Relaxed structures from a DFT study of Al(acac)(CH3) adsorbed on Mo(111)

They can include metastable forms and reference structures, such as a clean host or a free molecule. Learned potentials proposed many of the starting structures, and made any amorphous part.

A slab (AlC6H10Mo84O2), relaxed in rev-vdW-DF2 with the first 42 atoms held:
103
Lattice="11.7814 0 0 -5.8907 10.203 0 0 0 27.5" pbc="T T F"
Mo 9.257 0.486 6
Mo 1.683 1.943 6
Mo 5.891 3.401 6
Mo -1.683 4.859 6
Mo 2.525 6.316 6
Mo 6.732 7.774 6
Mo -0.841 9.231 6
Mo 6.732 0.972 6.909
Mo -0.841 2.429 6.909
Mo 3.366 3.887 6.909
Mo 7.574 5.344 6.909
Mo 0 6.802 6.909
Mo 4.208 8.26 6.909
Mo -3.366 9.717 6.909
Mo 0 0 7.818
Mo 4.208 1.458 7.818
Mo 8.415 2.915 7.818
Mo 0.842 4.373 7.818
Mo 5.049 5.83 7.818
Mo -2.525 7.288 7.818
Mo 1.683 8.745 7.818
Mo 9.257 0.486 8.727
Mo 1.683 1.943 8.727
Mo 5.891 3.401 8.727
Mo -1.683 4.859 8.727
Mo 2.525 6.316 8.727
Mo 6.732 7.774 8.727
Mo -0.841 9.231 8.727
Mo 6.732 0.972 9.636
Mo -0.841 2.429 9.636
Mo 3.366 3.887 9.636
Mo 7.574 5.344 9.636
Mo 0 6.802 9.636
Mo 4.208 8.26 9.636
Mo -3.366 9.717 9.636
Mo 0 0 10.545
Mo 4.208 1.458 10.545
Mo 8.415 2.915 10.545
Mo 0.842 4.373 10.545
Mo 5.049 5.83 10.545
Mo -2.525 7.288 10.545
Mo 1.683 8.745 10.545
Mo 9.257 0.49 11.464
Mo 1.68 1.94 11.466
Mo 5.893 3.4 11.466
Mo -1.686 4.859 11.466
Mo 2.527 6.318 11.464
Mo 6.736 7.776 11.469
Mo -0.842 9.227 11.468
Mo 6.728 0.968 12.39
Mo -0.839 2.421 12.397
Mo 3.361 3.879 12.402
Mo 7.572 5.34 12.393
Mo -0.006 6.795 12.381
Mo 4.213 8.26 12.394
Mo -3.363 9.717 12.369
Mo 4.195 1.436 13.267
Mo 8.416 2.907 13.296
Mo 0.834 4.378 13.259
Mo 5.035 5.822 13.288
Mo -2.537 7.311 13.305
Mo 1.69 8.744 13.295
Mo -5.876 10.197 13.281
Mo 1.686 1.945 14.232
Mo 2.492 6.308 14.248
Mo 6.706 7.777 14.242
Mo -0.837 9.249 14.229
Mo 9.279 0.473 14.264
Mo 5.869 3.367 14.257
Mo -1.675 4.864 14.259
Mo 6.711 0.959 15.025
Mo -0.847 2.423 15.037
Mo 3.36 3.896 15.024
Mo 7.564 5.338 15.008
Mo -0.01 6.818 15.016
Mo 4.213 8.259 15.023
Mo -3.381 9.726 15.128
Mo 8.407 2.912 15.735
Mo 5.025 5.808 15.732
Mo 1.689 8.739 15.739
Mo 0.786 4.427 15.841
Mo -2.508 7.207 15.751
Mo 4.251 1.394 15.905
Mo -5.871 10.183 15.873
Al 1.649 2.204 16.945
C -4.163 9.703 17.425
C -2.687 9.886 17.491
O 0.941 0.662 17.714
H -2.137 8.956 17.712
O 3.271 2.059 17.84
C 3.89 0.838 17.996
H -0.158 4.277 18.005
H -4.125 7.595 17.97
H 6.048 8.323 18.049
C 0.843 3.798 18.079
C -4.664 8.521 18.238
H 1.576 4.526 18.465
H -0.282 10.073 18.841
H 5.677 1.655 18.867
H 0.708 3.03 18.865
C 5.016 0.784 18.982
H -4.524 8.72 19.317
H 4.617 0.788 20.014

A slab (AlC6H10Mo84O2), relaxed in rev-vdW-DF2 with the first 42 atoms held:
103
Lattice="11.7814 0 0 -5.8907 10.203 0 0 0 27.5" pbc="T T F"
Mo 9.257 0.486 6
Mo 1.683 1.943 6
Mo 5.891 3.401 6
Mo -1.683 4.859 6
Mo 2.525 6.316 6
Mo 6.732 7.774 6
Mo -0.841 9.231 6
Mo 6.732 0.972 6.909
Mo -0.841 2.429 6.909
Mo 3.366 3.887 6.909
Mo 7.574 5.344 6.909
Mo 0 6.802 6.909
Mo 4.208 8.26 6.909
Mo -3.366 9.717 6.909
Mo 0 0 7.818
Mo 4.208 1.458 7.818
Mo 8.415 2.915 7.818
Mo 0.842 4.373 7.818
Mo 5.049 5.83 7.818
Mo -2.525 7.288 7.818
Mo 1.683 8.745 7.818
Mo 9.257 0.486 8.727
Mo 1.683 1.943 8.727
Mo 5.891 3.401 8.727
Mo -1.683 4.859 8.727
Mo 2.525 6.316 8.727
Mo 6.732 7.774 8.727
Mo -0.841 9.231 8.727
Mo 6.732 0.972 9.636
Mo -0.841 2.429 9.636
Mo 3.366 3.887 9.636
Mo 7.574 5.344 9.636
Mo 0 6.802 9.636
Mo 4.208 8.26 9.636
Mo -3.366 9.717 9.636
Mo 0 0 10.545
Mo 4.208 1.458 10.545
Mo 8.415 2.915 10.545
Mo 0.842 4.373 10.545
Mo 5.049 5.83 10.545
Mo -2.525 7.288 10.545
Mo 1.683 8.745 10.545
Mo 9.255 0.49 11.464
Mo 1.684 1.94 11.467
Mo 5.889 3.397 11.466
Mo -1.687 4.86 11.467
Mo 2.526 6.317 11.468
Mo 6.734 7.769 11.47
Mo -0.846 9.23 11.468
Mo 6.728 0.969 12.393
Mo -0.841 2.426 12.401
Mo 3.36 3.876 12.398
Mo 7.572 5.337 12.39
Mo -0.002 6.799 12.384
Mo 4.214 8.255 12.391
Mo -3.375 9.712 12.37
Mo 4.189 1.439 13.28
Mo 8.413 2.908 13.291
Mo 0.834 4.378 13.258
Mo 5.034 5.815 13.293
Mo -2.538 7.312 13.304
Mo 1.689 8.745 13.297
Mo -5.878 10.191 13.269
Mo 1.666 1.939 14.23
Mo 6.706 7.766 14.235
Mo -0.843 9.257 14.235
Mo 9.295 0.472 14.253
Mo 5.878 3.367 14.264
Mo -1.673 4.873 14.254
Mo 2.501 6.306 14.261
Mo 6.719 0.961 15.02
Mo -0.858 2.441 15.027
Mo 3.362 3.875 15.036
Mo 7.569 5.332 15.011
Mo -0.012 6.821 15.013
Mo 4.221 8.255 15.03
Mo -3.377 9.726 15.13
Mo 8.408 2.914 15.737
Mo 5.037 5.796 15.736
Mo 1.695 8.75 15.736
Mo 0.804 4.438 15.839
Mo -2.516 7.208 15.753
Mo 4.184 1.435 15.873
Mo 5.879 10.119 15.905
Al 1.52 2.16 16.944
C -2.747 10.193 17.424
C -4.017 9.42 17.492
O 3.036 1.392 17.707
H -3.869 8.351 17.717
O 0.343 1.036 17.843
H 1.645 4.909 17.993
H -1.467 8.523 17.981
C -5.274 9.897 17.996
H -0.659 10.093 18.047
C 1.164 3.909 18.078
C -1.619 9.585 18.241
H 0.142 4.022 18.477
H 5.765 8.07 18.843
H 1.76 3.398 18.859
H 4.601 9.425 18.871
C 5.661 9.154 18.984
H -1.85 9.664 19.319
H 5.973 9.406 20.015
